Relaxed surfaces of NaSr5Zn6O12 (Pmn21)

Miller indices refer to the conventional cell with roughly a = 10.0 Å, b = 5.7 Å, c = 11.4 Å. A slab's termination, or an adsorbate's site, needn't be the most stable one. Unless it was free, the lattice is the bulk crystal's, which may come from another functional.

A (101) slab (4 Na, 48 O, 20 Sr and 24 Zn atoms, net moment 1.6 μB), relaxed in r2SCAN with the first 36 atoms held:
96
Lattice="5.7328 0 0 0 15.1174 0 0 0 29.7122" pbc="T T F"
Zn 2.668 5.421 11.957
Zn 3.064 12.979 11.957
Zn 0.204 2.05 12.762
Zn 5.529 9.609 12.762
O 5.675 3.928 13.265
Sr 5.47 6.519 13.292
O 0.058 11.487 13.265
Sr 0.263 14.078 13.292
O 1.691 1.107 13.528
O 4.042 8.665 13.528
O 4.509 1.005 13.625
O 1.224 8.564 13.625
Sr 3.138 3.177 13.923
O 2.913 5.758 13.884
Sr 2.594 10.736 13.923
O 2.82 13.316 13.884
Zn 3.071 0.074 14.519
Zn 2.662 7.632 14.519
Zn 0.204 4.18 15.193
Zn 5.529 11.739 15.193
Na 0.314 1.117 15.728
Na 5.419 8.676 15.728
O 5.691 6.049 15.77
O 0.042 13.607 15.77
O 1.691 3.296 16.028
O 4.042 10.855 16.028
O 4.509 3.187 16.115
O 1.224 10.746 16.115
O 2.821 0.319 16.427
Sr 3.15 5.362 16.422
O 2.911 7.877 16.427
Sr 2.583 12.921 16.422
Zn 3.071 2.178 16.921
Zn 2.662 9.737 16.921
Zn 0.213 6.484 17.649
Zn 5.52 14.042 17.649
Zn 5.533 5.353 8.018
Zn 0.2 12.912 8.018
Na 5.248 1.963 8.305
O 0.099 7.153 8.29
Na 0.485 9.521 8.305
O 5.634 14.711 8.29
O 4.073 4.335 8.488
O 1.66 11.894 8.488
O 1.172 4.22 8.649
O 4.561 11.778 8.649
Sr 2.593 6.42 8.847
Sr 3.14 13.979 8.847
O 3.037 1.366 9.017
O 2.695 8.925 9.017
Zn 2.653 3.191 9.23
Zn 3.079 10.749 9.23
Zn 5.537 7.479 10.211
Zn 0.196 15.038 10.211
Sr 5.455 4.198 10.747
Sr 0.278 11.756 10.747
O 5.687 1.725 10.845
O 0.045 9.284 10.845
O 4.064 6.479 10.99
O 1.668 14.038 10.99
O 1.208 6.371 11.108
O 4.525 13.93 11.108
O 2.91 3.585 11.325
O 2.823 11.144 11.325
Sr 3.129 1.022 11.427
Sr 2.604 8.581 11.427
Sr 0.254 3.2 18.187
Sr 5.479 10.759 18.187
O 0.046 0.69 18.405
O 5.686 8.249 18.405
O 1.66 5.5 18.556
O 4.072 13.059 18.556
O 4.551 5.372 18.668
O 1.181 12.93 18.668
Sr 2.549 0.033 18.868
O 2.824 2.53 18.886
Sr 3.184 7.591 18.868
O 2.909 10.089 18.886
Zn 3.065 4.393 19.389
Zn 2.668 11.952 19.389
Zn 5.481 1.08 20.375
Zn 0.251 8.638 20.375
O 0.193 2.924 20.692
Sr 0.288 5.446 20.735
O 5.54 10.483 20.692
Sr 5.445 13.005 20.735
O 3.926 0.184 21.054
O 1.807 7.743 21.054
O 4.581 7.53 21.283
O 1.152 15.089 21.283
Sr 2.44 2.262 21.404
O 2.754 4.686 21.371
Sr 3.293 9.821 21.404
O 2.979 12.244 21.371
Zn 3.101 6.478 21.64
Zn 2.632 14.037 21.64

A (101) slab (4 Na, 48 O, 20 Sr and 24 Zn atoms, net moment 2.2 μB), relaxed in r2SCAN with the first 34 atoms held:
96
Lattice="5.7328 0 0 0 15.1174 0 0 0 29.6591" pbc="T T F"
Zn 3.071 0.074 12.064
Zn 2.662 7.632 12.064
Zn 0.204 4.18 12.738
Zn 5.529 11.739 12.738
Na 0.314 1.117 13.273
O 5.691 6.049 13.315
Na 5.419 8.676 13.273
O 0.042 13.607 13.315
O 1.691 3.296 13.572
O 4.042 10.855 13.572
O 4.509 3.187 13.66
O 1.224 10.746 13.66
O 2.821 0.319 13.972
Sr 3.15 5.362 13.967
O 2.911 7.877 13.972
Sr 2.583 12.921 13.967
Zn 3.071 2.178 14.466
Zn 2.662 9.737 14.466
Zn 0.213 6.484 15.193
Zn 5.52 14.042 15.193
Sr 0.263 3.249 15.731
Sr 5.47 10.808 15.731
O 0.042 0.73 15.871
O 5.691 8.288 15.871
O 1.656 5.484 16.069
O 4.077 13.042 16.069
O 4.537 5.375 16.165
O 1.195 12.934 16.165
O 2.82 2.561 16.408
O 2.913 10.12 16.408
Sr 3.15 7.552 16.466
Sr 2.583 15.111 16.466
Zn 3.064 4.427 16.995
Zn 2.668 11.986 16.995
Zn 0.231 0.003 8.127
Zn 5.502 7.561 8.127
O 5.626 1.798 8.348
Sr 5.335 4.231 8.334
O 0.106 9.357 8.348
Sr 0.398 11.789 8.334
O 4.027 6.497 8.445
O 1.705 14.056 8.445
O 1.08 6.313 8.707
O 4.653 13.871 8.707
Sr 3.15 1.037 8.916
Sr 2.583 8.595 8.916
O 3.057 3.577 9.012
O 2.675 11.136 9.012
Zn 2.639 5.419 9.388
Zn 3.093 12.978 9.388
Zn 0.194 2.069 10.365
Zn 5.538 9.627 10.365
O 5.692 3.946 10.799
O 0.041 11.504 10.799
Sr 5.455 6.495 10.936
Sr 0.278 14.054 10.936
O 1.704 1.09 10.989
O 4.029 8.649 10.989
O 4.495 0.988 11.112
O 1.238 8.547 11.112
O 2.92 5.783 11.391
O 2.813 13.342 11.391
Sr 3.123 3.199 11.457
Sr 2.61 10.758 11.457
Zn 5.525 1.042 17.811
Zn 0.208 8.6 17.811
Sr 0.248 5.482 18.333
Sr 5.485 13.041 18.333
O 0.035 2.89 18.371
O 5.698 10.449 18.371
O 4.027 0.126 18.565
O 1.705 7.685 18.565
O 4.517 7.552 18.694
O 1.216 15.111 18.694
Sr 2.556 2.236 18.904
O 2.79 4.743 18.934
Sr 3.176 9.794 18.904
O 2.943 12.302 18.934
Zn 3.053 6.602 19.5
Zn 2.68 14.161 19.5
Zn 5.487 3.142 20.389
Zn 0.246 10.701 20.389
O 0.138 4.981 20.736
O 5.595 12.539 20.736
Na 0.265 7.556 20.801
Na 5.467 15.115 20.801
O 3.869 2.438 21.096
O 1.864 9.997 21.096
O 1.21 2.137 21.241
O 4.523 9.696 21.241
O 2.698 6.831 21.43
O 3.035 14.39 21.43
Sr 2.397 4.449 21.498
Sr 3.335 12.008 21.498
Zn 2.672 1.047 21.613
Zn 3.061 8.606 21.613

A (011) slab (6 Na, 72 O, 30 Sr and 36 Zn atoms, net moment 4.5 μB), relaxed in r2SCAN with the first 54 atoms held:
144
Lattice="9.9623 0 0 0 12.734 0 0 0 29.9364" pbc="T T F"
Zn 4.981 8.838 11.955
Zn 1.616 8.944 11.998
Zn 8.346 8.944 11.998
Zn 0 5.097 12.819
Zn 3.384 5.122 12.825
Zn 6.578 5.122 12.825
Na 0 11.267 13.292
Sr 3.254 11.304 13.255
Sr 6.708 11.304 13.255
O 0 3.209 13.444
O 3.32 3.224 13.413
O 6.643 3.224 13.413
O 1.671 5.895 13.495
O 8.291 5.895 13.495
O 4.981 5.968 13.53
O 4.981 9.375 13.842
O 4.981 0.387 13.941
O 1.662 9.359 13.873
O 8.301 9.359 13.873
O 1.699 0.444 13.952
O 8.263 0.444 13.952
Zn 0 1.372 14.134
Zn 3.365 1.47 14.194
Zn 6.597 1.47 14.194
Sr 0 7.549 14.581
Sr 3.32 7.547 14.593
Sr 6.642 7.547 14.593
Sr 1.727 3.884 15.344
Na 4.981 3.892 15.292
Sr 8.235 3.884 15.344
Zn 1.597 10.015 15.749
Zn 4.981 9.996 15.732
Zn 8.365 10.015 15.749
O 3.31 11.013 15.972
O 6.652 11.013 15.972
O 0 11.085 16.009
O 3.326 2.037 16.078
O 6.636 2.037 16.078
O 0 2.054 16.055
O 0 5.516 16.397
O 3.282 5.559 16.436
O 6.681 5.559 16.436
O 1.655 8.216 16.453
O 4.981 8.207 16.48
O 8.307 8.216 16.453
Sr 1.661 0.145 16.646
Sr 8.301 0.145 16.646
Sr 4.981 0.137 16.655
Zn 4.981 6.257 17.074
Zn 1.616 6.363 17.117
Zn 8.346 6.363 17.117
Zn 0 2.517 17.938
Zn 3.384 2.541 17.944
Zn 6.578 2.541 17.944
Zn 0 7.655 7.944
Zn 3.389 7.685 7.963
Zn 6.574 7.685 7.963
O 4.981 8.71 8.15
O 1.68 8.549 8.287
O 8.282 8.549 8.287
Sr 3.226 1.1 8.384
Sr 6.737 1.1 8.384
O 0 5.903 8.512
O 3.419 5.918 8.456
O 6.543 5.918 8.456
Na 0 1.099 8.658
O 4.981 12.17 8.727
O 4.981 2.945 8.8
O 1.691 3.013 8.839
O 8.271 3.013 8.839
O 1.648 12.106 8.819
O 8.315 12.106 8.819
Zn 0 4.038 8.908
Zn 3.366 4.101 8.961
Zn 6.596 4.101 8.961
Sr 0 10.324 9.353
Sr 3.325 10.3 9.41
Sr 6.637 10.3 9.41
Sr 1.725 6.416 10.336
Sr 8.237 6.416 10.336
Na 4.981 6.324 10.38
Zn 1.595 12.61 10.733
Zn 4.981 12.61 10.669
Zn 8.367 12.61 10.733
O 3.305 0.897 10.928
O 6.658 0.897 10.928
O 0 0.943 11.034
O 0 4.61 10.955
O 3.33 4.592 10.958
O 6.632 4.592 10.958
O 0 8.076 11.314
O 3.287 8.152 11.295
O 6.675 8.152 11.295
O 1.657 10.786 11.325
O 4.981 10.797 11.338
O 8.305 10.786 11.325
Sr 1.662 2.764 11.544
Sr 4.981 2.755 11.541
Sr 8.3 2.764 11.544
Na 0 8.641 18.372
Sr 3.261 8.689 18.36
Sr 6.701 8.689 18.36
O 3.302 0.639 18.533
O 6.66 0.639 18.533
O 0 0.628 18.572
O 1.67 3.314 18.605
O 8.293 3.314 18.605
O 4.981 3.428 18.59
O 1.65 6.841 18.988
O 4.981 6.843 18.961
O 8.313 6.841 18.988
O 1.689 10.542 18.996
O 4.981 10.512 19.004
O 8.274 10.542 18.996
Zn 0 11.513 19.178
Zn 3.357 11.604 19.254
Zn 6.605 11.604 19.254
Sr 0 5.025 19.586
Sr 3.31 5.028 19.585
Sr 6.652 5.028 19.585
Sr 1.732 1.139 20.53
Sr 8.23 1.139 20.53
Na 4.981 0.991 20.684
Zn 1.63 7.349 20.997
Zn 4.981 7.314 20.991
Zn 8.332 7.349 20.997
O 3.324 8.435 21.144
O 6.639 8.435 21.144
O 0 12.031 21.145
O 3.303 12.004 21.192
O 6.66 12.004 21.192
O 0 8.439 21.274
O 1.645 5.502 21.423
O 4.981 5.451 21.396
O 8.317 5.502 21.423
Sr 1.647 10.319 21.488
Sr 4.981 10.346 21.532
Sr 8.315 10.319 21.488
O 0 2.841 21.676
O 3.281 2.842 21.686
O 6.681 2.842 21.686
Zn 4.981 3.644 21.917
Zn 1.649 3.761 22.03
Zn 8.313 3.761 22.03

A (001) slab (2 Na, 24 O, 10 Sr and 12 Zn atoms, net moment 1.9 μB), relaxed in r2SCAN with the first 18 atoms held:
48
Lattice="5.7328 0 0 0 9.9623 0 0 0 25.884" pbc="T T F"
Na 0.314 0 11.437
Zn 3.071 1.597 11.426
Zn 3.064 4.981 11.401
Zn 3.071 8.365 11.426
Sr 0.263 3.254 11.454
Sr 0.263 6.708 11.454
O 2.82 3.31 12.417
O 2.82 6.652 12.417
O 2.821 0 12.499
O 0.042 1.699 13.441
O 0.058 4.981 13.385
O 0.042 8.263 13.441
Zn 5.52 0 14.352
Sr 2.583 1.661 14.387
Sr 2.594 4.981 14.383
Sr 2.583 8.301 14.387
Zn 5.529 3.365 14.466
Zn 5.529 6.597 14.466
O 5.583 0 7.85
O 5.607 3.306 7.898
O 5.607 6.656 7.898
Zn 0.254 4.981 8.641
Zn 0.249 1.629 8.686
Zn 0.249 8.333 8.686
Sr 3.291 0 8.838
Sr 3.281 3.317 8.822
Sr 3.281 6.645 8.822
O 1.791 1.684 9.868
O 1.768 4.981 9.88
O 1.791 8.278 9.868
O 4.545 1.666 10.169
O 4.567 4.981 10.185
O 4.545 8.296 10.169
O 4.009 3.288 15.618
O 4.009 6.674 15.618
O 4.061 0 15.662
O 1.102 0 15.937
O 1.14 3.344 15.933
O 1.14 6.618 15.933
Na 5.288 4.981 16.784
Sr 5.349 1.733 17.006
Sr 5.349 8.229 17.006
Zn 2.627 0 17.172
Zn 2.654 3.361 17.176
Zn 2.654 6.602 17.176
O 2.963 1.674 17.925
O 3.175 4.981 17.904
O 2.963 8.288 17.925

A (111) slab (6 Na, 72 O, 30 Sr and 36 Zn atoms, net moment 5.5 μB), relaxed in r2SCAN with the first 62 atoms held:
144
Lattice="11.494 0 0 2.8593 12.4088 0 0 0 29.4121" pbc="T T F"
Zn 2.966 3.373 12.058
O 10.078 1.209 12.18
O 10.86 4.885 12.267
Sr 1.493 6.29 12.345
O 5.714 7.381 12.253
Zn 7.324 6.217 12.44
Zn 9.93 9.43 12.396
Sr 4.153 9.438 12.456
O 11.53 8.345 12.606
O 6.315 10.798 12.585
O 4.311 2.111 12.673
Sr 8.408 12.311 12.763
Zn 14.297 12.28 12.764
O 6.58 4.441 12.934
O 13.529 10.611 13.364
Sr 11.625 2.767 13.534
Zn 5.878 2.803 13.649
O 1.452 0.622 13.726
O 2.263 4.235 13.767
O 8.584 6.795 13.798
Sr 4.488 5.6 13.924
Zn 10.092 5.579 13.9
Sr 7.025 8.775 13.984
Zn 12.851 8.866 13.973
O 2.888 7.643 14.071
O 9.21 10.147 14.075
O 7.148 1.399 14.163
Zn 5.571 11.642 14.224
Sr 11.402 11.622 14.342
O 9.46 3.777 14.453
O 4.904 9.949 14.877
Sr 3.011 2.103 15.052
Zn 8.679 2.157 15.126
O 7.181 12.296 15.205
O 5.132 3.557 15.307
O 11.452 6.059 15.279
Zn 1.528 4.879 15.442
Na 7.333 4.952 15.364
Sr 9.905 8.111 15.502
Zn 4.158 8.22 15.45
O 5.725 7.034 15.606
O 12.07 9.472 15.62
O 10 0.8 15.673
Zn 8.508 10.946 15.756
Na 2.703 10.939 15.862
O 0.826 3.103 15.998
O 7.773 9.28 16.421
Sr 5.883 1.433 16.577
Zn 11.6 1.383 16.611
O 10.078 11.628 16.733
O 8.001 2.896 16.821
O 2.855 5.392 16.806
Sr 10.128 4.3 16.898
Zn 7.07 7.44 16.949
Zn 4.465 4.228 16.993
Sr 12.788 7.449 17.009
O 3.456 8.808 17.138
O 1.452 0.121 17.226
O 8.671 6.355 17.159
Sr 5.548 10.322 17.316
Zn 11.438 10.29 17.317
O 3.721 2.451 17.487
Sr 7.101 11.323 7.85
O 8.583 9.453 7.913
O 6.191 0.358 8.043
Sr 8.124 1.717 8.247
Zn 9.995 8.264 8.194
O 7.422 3.989 8.354
O 1.927 0.283 8.584
O 9.445 6.577 8.66
Sr 3.127 4.903 9.009
Zn 8.932 4.86 9.069
O 11.559 8.925 9.084
O 5.081 6.229 9.23
Zn 2.719 1.765 9.329
O 4.26 2.749 9.255
Sr 7.163 7.603 9.259
O 5.886 9.748 9.449
Sr 9.931 10.898 9.42
O 12.066 12.309 9.462
Zn 5.513 1.266 9.627
O 10.039 3.327 9.584
Zn 12.711 7.571 9.602
Zn 4.637 11.082 9.65
Sr 11.242 1.122 9.841
O 12.545 5.729 9.809
O 7.583 12.039 10.323
Zn 11.511 4.256 10.45
Sr 5.923 4.192 10.457
O 7.134 1.903 10.626
O 1.56 2.716 10.761
O 8.012 5.538 10.776
Zn 4.363 6.938 10.846
O 2.724 8.076 10.775
Zn 7.115 10.212 10.919
Sr 12.747 10.203 10.953
O 3.438 11.483 11.018
Na 9.902 6.92 11.08
O 8.587 8.988 11.077
Zn 8.48 0.562 11.186
O 3.659 5.111 11.429
Na 2.714 0.483 11.757
O 10.608 11.301 11.863
Sr 8.732 3.433 12.031
Sr 8.806 0.75 17.835
O 10.642 8.588 17.893
Zn 3.035 0.811 18.254
O 5.765 4.874 18.294
O 10.869 2.24 18.41
Zn 7.153 3.583 18.441
Sr 4.247 6.815 18.408
Sr 1.646 3.518 18.476
O 12.844 11.026 18.497
O 11.554 5.598 18.595
Zn 10.016 6.811 18.552
O 6.338 8.181 18.624
O 7.216 11.845 18.745
Zn 2.704 9.599 18.86
O 6.824 1.707 19.031
Sr 8.449 9.591 18.975
O 1.838 7.978 19.438
Sr 0.259 0.164 19.56
Zn 5.899 0.165 19.724
Zn 9.776 2.79 19.833
Zn 12.911 6.212 19.833
O 4.269 10.379 19.781
O 2.241 1.448 19.937
O 8.432 4.029 19.934
O 9.338 7.581 20.12
Na 11.329 8.977 20.108
O 10.087 11.071 20.107
Na 4.223 2.838 20.172
O 2.756 4.964 20.233
Sr 7.197 6.166 20.178
Zn 5.412 8.924 20.37
Zn 11.414 12.11 20.602
O 4.939 7.167 20.769
O 9.617 1.102 20.866
O 6.909 9.82 21.045
Zn 4.291 5.451 21.212
Sr 6.221 12.109 21.178
O 5.286 1.016 21.333
Sr 7.085 2.559 21.507
O 5.749 4.4 21.538
